Relaxed point defects in CuLiZnTe2 (R3m)

Each is one defect in a periodic cell, named by the atoms that it adds and removes. Nearby atoms may have rearranged, and its site needn't be the most stable one. Unless it was free, the lattice is the bulk crystal's, which may come from another functional.

One interstitial H atom (Cu10HLi10Te20Zn10, charge +1), loosely relaxed in r2SCAN:
51
Lattice="-6.5653 1.2635 7.023 -8.7537 2.527 -7.023 2.1884 -11.3715 0" pbc="T T T"
Zn -6.583 -6.128 -6.14
Li -6.566 -8.816 -4.393
Li -8.764 -5.032 -4.358
Li -4.369 -5.032 -4.352
Li -6.58 -1.307 -4.323
Te -6.563 -6.298 -3.438
Te -8.758 -2.516 -3.416
Te -4.364 -2.509 -3.433
Te -10.929 1.288 -3.435
Te -6.552 1.282 -3.441
Cu -8.761 -7.557 -2.736
Cu -4.36 -7.543 -2.729
Cu -10.953 -3.766 -2.708
Cu -6.553 -3.767 -2.704
Cu -8.745 0.009 -2.719
Cu -4.357 0.015 -2.716
Te -4.352 -7.556 -0.108
Te -8.691 -7.534 -0.111
Te -0.024 -7.51 -0.09
Te -10.926 -3.785 -0.088
Te -6.554 -3.773 -0.088
Te -2.188 -3.774 -0.085
Te -13.109 -0.05 -0.096
Te -8.746 0.017 -0.1
Te -4.413 0.031 -0.093
H -14.237 3.215 0.421
Zn -6.514 -8.829 0.802
Zn -2.189 -8.812 0.845
Zn -4.379 -5.036 0.843
Zn -6.579 -1.25 0.842
Zn -8.738 -5.002 0.876
Zn -0.025 -5.012 0.885
Zn -10.9 -1.272 0.854
Zn -2.322 -1.305 0.885
Zn -12.622 2.256 0.994
Li -4.37 -7.543 2.641
Li -8.733 -7.486 2.675
Li -6.554 -3.766 2.659
Li -2.187 -3.783 2.675
Li -8.749 0.02 2.651
Li -4.376 0.027 2.665
Te -6.578 -8.803 3.538
Te -2.191 -8.818 3.589
Te -8.745 -5.005 3.603
Te -4.376 -5.031 3.59
Te -6.556 -1.238 3.591
Cu -6.582 1.3 4.208
Cu -6.562 -6.282 4.308
Cu -8.74 -2.483 4.321
Cu -4.364 -2.501 4.295
Te -4.681 -9.891 6.791

One interstitial H atom (Cu10HLi10Te20Zn10, charge -1), loosely relaxed in r2SCAN:
51
Lattice="-6.5653 1.2635 7.023 -8.7537 2.527 -7.023 2.1884 -11.3715 0" pbc="T T T"
Zn -6.56 -5.486 -5.83
H -6.564 -3.809 -5.379
Li -6.57 -8.757 -4.389
Li -6.559 -1.295 -4.385
Li -8.814 -5.14 -4.267
Li -4.306 -5.138 -4.273
Cu -6.558 -3.846 -3.765
Te -8.789 -2.538 -3.401
Te -4.33 -2.531 -3.4
Te -10.928 1.232 -3.428
Te -6.593 1.223 -3.425
Te -6.56 -6.392 -3.203
Cu -10.935 -3.845 -2.667
Cu -8.76 -0.024 -2.675
Cu -4.41 -0.013 -2.66
Cu -8.78 -7.639 -2.632
Cu -4.34 -7.648 -2.637
Te -10.83 -3.81 -0.054
Te -2.232 -3.802 -0.059
Te -13.13 -0.024 -0.079
Te -8.705 -0.001 -0.065
Te -8.775 -7.628 -0.011
Te -4.38 -7.619 -0.008
Te -0.104 -7.611 -0.047
Te -6.556 -3.83 -0.04
Te -4.386 -0.045 -0.038
Zn -2.123 -1.268 0.825
Zn -13.225 2.504 0.82
Zn -6.579 -8.87 0.887
Zn -2.229 -8.914 0.923
Zn -8.688 -5.099 0.915
Zn -4.405 -5.072 0.903
Zn -0.05 -5.065 0.854
Zn -10.894 -1.267 0.858
Zn -6.559 -1.34 0.896
Li -8.78 -7.646 2.716
Li -4.39 -7.621 2.733
Li -6.548 -3.832 2.685
Li -2.192 -3.822 2.672
Li -4.377 -0.061 2.704
Li -8.73 -0.037 2.664
Te -6.576 -8.894 3.637
Te -6.565 -1.307 3.637
Te -2.219 -8.913 3.663
Te -8.721 -5.118 3.66
Te -4.362 -5.094 3.658
Cu -8.748 -2.575 4.35
Cu -4.356 -2.538 4.335
Cu -6.531 -6.376 4.368
Cu -6.595 1.194 4.414
Te -4.387 -10.062 6.992

One interstitial H atom (Cu10HLi10Te20Zn10, atomic moments summing to 0.6 μB), loosely relaxed in r2SCAN:
51
Lattice="-6.5653 1.2635 7.023 -8.7537 2.527 -7.023 2.1884 -11.3715 0" pbc="T T T"
Zn -6.626 -6.16 -6.193
Li -6.368 -8.934 -4.667
Li -8.742 -5.033 -4.362
Li -4.372 -5.05 -4.356
Li -6.542 -1.26 -4.329
Te -6.556 -6.353 -3.478
Te -10.87 1.31 -3.46
Te -8.733 -2.511 -3.422
Te -4.356 -2.529 -3.422
Te -6.495 1.249 -3.318
Cu -8.752 -7.556 -2.72
Cu -4.354 -7.568 -2.716
Cu -10.931 -3.759 -2.705
Cu -6.545 -3.82 -2.723
Cu -8.717 0.012 -2.699
Cu -4.314 -0.01 -2.675
Te 1.677 -11.041 -0.315
Te -8.708 -7.573 -0.102
Te -4.355 -7.539 -0.093
Te -0.059 -7.446 -0.09
Te -10.929 -3.802 -0.084
Te -6.563 -3.78 -0.094
Te -2.196 -3.73 -0.076
Te -13.085 -0.023 -0.075
Te -8.767 0.008 -0.078
Te -4.485 0.033 -0.058
H -14.225 3.168 0.675
Zn -6.535 -8.816 0.793
Zn -2.188 -8.8 0.843
Zn -8.736 -5.054 0.843
Zn -4.37 -5.02 0.844
Zn -0.009 -4.963 0.862
Zn -10.92 -1.285 0.853
Zn -6.614 -1.259 0.855
Zn -2.325 -1.228 0.854
Zn -12.866 2.391 0.979
Li -8.772 -7.538 2.651
Li -4.359 -7.544 2.655
Li -6.548 -3.77 2.656
Li -2.169 -3.763 2.68
Li -8.744 0.014 2.668
Li -4.356 0.015 2.687
Te -6.578 -8.797 3.501
Te -2.179 -8.816 3.588
Te -8.74 -5.026 3.584
Te -4.363 -5.021 3.596
Te -6.543 -1.251 3.608
Cu -6.565 1.291 4.21
Cu -6.556 -6.285 4.31
Cu -8.732 -2.508 4.328
Cu -4.308 -2.479 4.31
